Relaxed structures from a DFT study of a free-standing 2.45 nm thick (111) film of CoSi2 (Fm-3m); 24 atomic layers, both faces Si-terminated and cut 0.77 Å above the next Co layer

They can include metastable forms, forms that only their symmetry keeps from distorting, and reference structures, such as a clean host or a free molecule. Many lattices were held, and may come from another functional.

A film (8 Co and 16 Si atoms), relaxed in PBEsol:
24
Lattice="3.757 0 0 1.8785 3.2536 0 0 0 38" pbc="T T F"
Si 0 0 7.608
Co 3.757 2.169 8.254
Si 1.878 1.085 9.023
Si 3.757 2.169 10.545
Co 1.878 1.085 11.327
Si 0 0 12.081
Si 1.878 1.085 13.629
Co 0 0 14.39
Si 3.757 2.169 15.15
Si 0 0 16.688
Co 3.757 2.169 17.455
Si 1.878 1.085 18.242
Si 3.757 2.169 19.758
Co 1.878 1.085 20.545
Si 0 0 21.312
Si 1.878 1.085 22.85
Co 0 0 23.61
Si 3.757 2.169 24.371
Si 0 0 25.919
Co 3.757 2.169 26.673
Si 1.878 1.085 27.455
Si 3.757 2.169 28.977
Co 1.878 1.085 29.746
Si 0 0 30.392

A film (8 Co and 16 Si atoms), relaxed in r2SCAN:
24
Lattice="3.757 0 0 1.8785 3.2536 0 0 0 38" pbc="T T F"
Si 0 0 7.603
Co 3.757 2.169 8.255
Si 1.878 1.085 9.03
Si 3.757 2.169 10.544
Co 1.878 1.085 11.332
Si 0 0 12.091
Si 1.878 1.085 13.637
Co 0 0 14.396
Si 3.757 2.169 15.157
Si 0 0 16.699
Co 3.757 2.169 17.459
Si 1.878 1.085 18.239
Si 3.757 2.169 19.761
Co 1.878 1.085 20.541
Si 0 0 21.301
Si 1.878 1.085 22.843
Co 0 0 23.604
Si 3.757 2.169 24.363
Si 0 0 25.909
Co 3.757 2.169 26.668
Si 1.878 1.085 27.456
Si 3.757 2.169 28.97
Co 1.878 1.085 29.745
Si 0 0 30.397
